Relaxed structures: Al0.875Ga0.125N/GaN on GaN(0001)

Each layer is strained to the substrate's lattice, and an alloy is one quasirandom cell.

A superlattice of the two layers (Al21Ga27N48), relaxed in r2SCAN:
96
Lattice="6.364 0 0 -3.182 5.5114 0 0 0 30.3523" pbc="T T T"
N -1.591 4.595 0.647
N 0.002 1.835 0.651
N 3.18 1.835 0.651
N 1.591 4.593 0.66
Al 1.591 0.917 1.208
Al 4.773 0.922 1.206
Al -0.004 3.673 1.202
Al 3.186 3.673 1.202
N 1.591 0.916 3.106
N 4.773 0.959 3.097
N -0.038 3.654 3.09
N 3.22 3.654 3.09
Al 0.004 1.838 3.674
Al 3.178 1.838 3.674
Al -1.591 4.593 3.681
Ga 1.591 4.589 3.677
N 0.036 1.859 5.566
N 3.146 1.859 5.566
N -1.591 4.593 5.584
N 1.591 4.552 5.623
Al 1.591 0.918 6.152
Ga 4.773 0.926 6.169
Al -0.007 3.671 6.165
Al 3.189 3.671 6.165
N 1.591 0.919 8.049
N 4.773 0.921 8.118
N -0.003 3.672 8.059
N 3.185 3.672 8.059
Al 0.008 1.839 8.635
Al 3.174 1.839 8.635
Al -1.591 4.595 8.624
Al 1.591 4.585 8.633
N 0.006 1.837 10.522
N 3.176 1.837 10.522
N -1.591 4.596 10.515
N 1.591 4.589 10.526
Al 1.591 0.918 11.093
Al 4.773 0.921 11.077
Al -0.003 3.673 11.084
Al 3.185 3.673 11.084
N 1.591 0.918 12.989
N 4.773 0.96 12.966
N -0.036 3.654 12.97
N 3.218 3.654 12.97
Al 0 1.837 13.55
Al 3.182 1.837 13.55
Al -1.591 4.593 13.553
Ga 1.591 4.594 13.557
N 0 1.837 15.445
N 3.182 1.837 15.445
N -1.591 4.593 15.447
N 1.591 4.593 15.503
Ga 1.591 0.919 16.086
Ga 4.773 0.927 16.096
Ga -0.007 3.67 16.096
Ga 3.189 3.67 16.096
N 1.591 0.919 18.049
N 4.773 0.922 18.056
N -0.003 3.673 18.055
N 3.185 3.673 18.055
Ga 0.001 1.837 18.682
Ga 3.181 1.837 18.682
Ga -1.591 4.594 18.681
Ga 1.591 4.593 18.675
N 0.001 1.837 20.643
N 3.181 1.837 20.643
N -1.591 4.594 20.642
N 1.591 4.593 20.638
Ga 1.591 0.919 21.27
Ga 4.773 0.918 21.267
Ga 0.001 3.675 21.267
Ga 3.182 3.675 21.267
N 1.591 0.919 23.231
N 4.773 0.918 23.229
N 0 3.675 23.229
N 3.182 3.675 23.229
Ga 0 1.838 23.857
Ga 3.183 1.838 23.857
Ga -1.591 4.592 23.857
Ga 1.591 4.593 23.857
N -0.001 1.837 25.819
N 3.183 1.837 25.819
N -1.591 4.592 25.819
N 1.591 4.593 25.819
Ga 1.591 0.919 26.444
Ga 4.773 0.918 26.447
Ga 0 3.674 26.447
Ga 3.182 3.674 26.447
N 1.591 0.919 28.404
N 4.773 0.918 28.409
N 0.001 3.674 28.409
N 3.181 3.674 28.409
Ga 0.001 1.836 29.037
Ga 3.181 1.836 29.037
Ga -1.591 4.594 29.035
Ga 1.591 4.593 29.042
